Relaxed structures: P63/mmc Lu(0001) on P63/mmc WS2(0001)

7 cells of Lu(0001) on 9 of WS2(0001), with [41-50] along [11-20]; the film is strained by +2.6% and +2.6% in the plane and −1.3% along its normal. The learned potential PET-MAD placed the film on the substrate, for up to three pairs of terminations. DFT then relaxed up to 6 Å on each side of the interface, with the rest of the substrate held and the rest of the film rigid, and the same atoms of each slab alone.

The interface (Lu35S72W36), relaxed in r2SCAN+rVV10:
143
Lattice="9.5022 0 0 -4.7511 8.2292 0 0 0 48" pbc="T T F"
S 1.585 0.913 6.776
S 4.752 0.913 6.776
S 7.92 0.913 6.776
S 0.001 3.656 6.776
S 3.169 3.656 6.776
S 6.336 3.656 6.776
S -1.583 6.399 6.776
S 1.585 6.399 6.776
S 4.752 6.399 6.776
W -0.001 1.827 8.337
W 3.167 1.827 8.337
W 6.334 1.827 8.337
W -1.584 4.57 8.337
W 1.583 4.57 8.337
W 4.751 4.57 8.337
W -3.168 7.314 8.337
W 0 7.314 8.337
W 3.167 7.314 8.337
S 1.584 0.914 9.9
S 4.751 0.914 9.9
S 7.919 0.914 9.9
S 0 3.657 9.9
S 3.168 3.657 9.9
S 6.335 3.657 9.9
S -1.584 6.4 9.9
S 1.584 6.4 9.9
S 4.751 6.4 9.9
S 0 1.829 12.952
S 3.167 1.829 12.952
S 6.335 1.829 12.952
S -1.584 4.572 12.952
S 1.584 4.572 12.952
S 4.751 4.572 12.952
S -3.167 7.315 12.952
S 0 7.315 12.952
S 3.167 7.315 12.952
W 1.584 0.914 14.514
W 4.751 0.914 14.514
W 7.918 0.914 14.514
W 0 3.657 14.514
W 3.167 3.657 14.514
W 6.335 3.657 14.514
W -1.584 6.401 14.514
W 1.584 6.401 14.514
W 4.751 6.401 14.514
S 0 1.829 16.076
S 3.167 1.829 16.076
S 6.335 1.829 16.076
S -1.584 4.572 16.076
S 1.584 4.572 16.076
S 4.751 4.572 16.076
S -3.167 7.315 16.076
S 0 7.315 16.076
S 3.167 7.315 16.076
S 1.584 0.914 19.162
S 4.751 0.914 19.162
S 7.918 0.914 19.162
S 0 3.657 19.162
S 3.167 3.657 19.162
S 6.335 3.657 19.162
S -1.584 6.401 19.162
S 1.584 6.401 19.162
S 4.751 6.401 19.162
W 0 1.829 20.724
W 3.167 1.829 20.724
W 6.335 1.829 20.724
W -1.584 4.572 20.724
W 1.584 4.572 20.724
W 4.751 4.572 20.724
W -3.167 7.315 20.724
W 0 7.315 20.724
W 3.167 7.315 20.724
S 1.584 0.914 22.286
S 4.751 0.914 22.286
S 7.918 0.914 22.286
S 0 3.657 22.286
S 3.167 3.657 22.286
S 6.335 3.657 22.286
S -1.584 6.401 22.286
S 1.584 6.401 22.286
S 4.751 6.401 22.286
S -0.004 1.826 25.29
S 3.182 1.819 25.348
S -1.596 4.585 25.345
S 3.152 7.3 25.342
S 6.317 1.892 25.379
S 1.651 4.544 25.377
S -3.221 7.263 25.374
S -0.004 7.311 25.375
S 4.747 4.565 25.456
W 1.563 0.908 26.867
W 4.743 0.931 26.913
W 7.922 0.923 26.869
W 0.006 3.645 26.867
W -1.601 6.381 26.907
W 1.605 6.388 26.906
W 3.192 3.575 26.98
W 6.383 3.713 26.979
W 4.671 6.412 26.974
S -0.003 1.828 28.427
S 3.054 7.394 28.549
S 3.142 1.682 28.561
S 6.379 1.858 28.561
S 1.593 4.512 28.565
S -1.456 4.615 28.556
S -3.223 7.33 28.556
S 0.004 7.307 28.591
S 4.749 4.571 28.768
Lu 3.187 3.249 30.621
Lu 6.673 3.895 30.633
Lu 4.364 6.585 30.63
Lu 6.223 0.453 30.84
Lu 0.419 5.356 30.826
Lu -1.935 7.942 30.822
Lu -0.008 1.84 31.096
Lu 5.391 2.588 33.381
Lu 2.694 5.045 33.367
Lu -3.335 6.152 33.367
Lu 8.168 0.236 33.525
Lu 2.068 1.508 33.515
Lu -0.73 3.808 33.523
Lu -0.004 7.332 33.517
Lu 6.111 0.666 36.153
Lu 0.002 1.842 36.153
Lu 3.396 3.017 36.153
Lu 6.789 4.193 36.153
Lu 0.681 5.368 36.153
Lu 4.074 6.544 36.153
Lu -2.034 7.72 36.153
Lu 8.149 0.272 38.822
Lu 2.04 1.448 38.822
Lu 5.434 2.623 38.822
Lu -0.675 3.799 38.822
Lu 2.719 4.975 38.822
Lu -3.39 6.15 38.822
Lu 0.004 7.326 38.822
Lu 6.121 0.66 41.41
Lu 0.013 1.835 41.41
Lu 3.406 3.011 41.41
Lu 6.8 4.187 41.41
Lu 0.691 5.362 41.41
Lu 4.085 6.538 41.41
Lu -2.024 7.713 41.41

The strained slab of P63/mmc Lu(0001) alone (Lu35), relaxed in r2SCAN+rVV10:
35
Lattice="9.5022 0 0 -4.7511 8.2292 0 0 0 24" pbc="T T F"
Lu 6.092 0.662 6.67
Lu -0.017 1.838 6.67
Lu 3.377 3.014 6.67
Lu 6.77 4.189 6.67
Lu 0.662 5.365 6.67
Lu 4.055 6.54 6.67
Lu -2.053 7.716 6.67
Lu 8.144 0.281 9.301
Lu 2.036 1.457 9.301
Lu 5.429 2.633 9.301
Lu -0.679 3.808 9.301
Lu 2.714 4.984 9.301
Lu -3.394 6.159 9.301
Lu 0 7.335 9.301
Lu 6.098 0.665 11.998
Lu -0.011 1.84 11.998
Lu 3.383 3.016 11.998
Lu 6.777 4.191 11.998
Lu 0.668 5.367 11.998
Lu 4.062 6.543 11.998
Lu -2.047 7.718 11.998
Lu 8.136 0.271 14.666
Lu 2.027 1.446 14.666
Lu 5.421 2.622 14.666
Lu -0.688 3.798 14.666
Lu 2.706 4.973 14.666
Lu -3.402 6.149 14.666
Lu -0.009 7.324 14.666
Lu 6.108 0.658 17.256
Lu 0 1.834 17.256
Lu 3.393 3.01 17.256
Lu 6.787 4.185 17.256
Lu 0.679 5.361 17.256
Lu 4.072 6.536 17.256
Lu -2.036 7.712 17.256
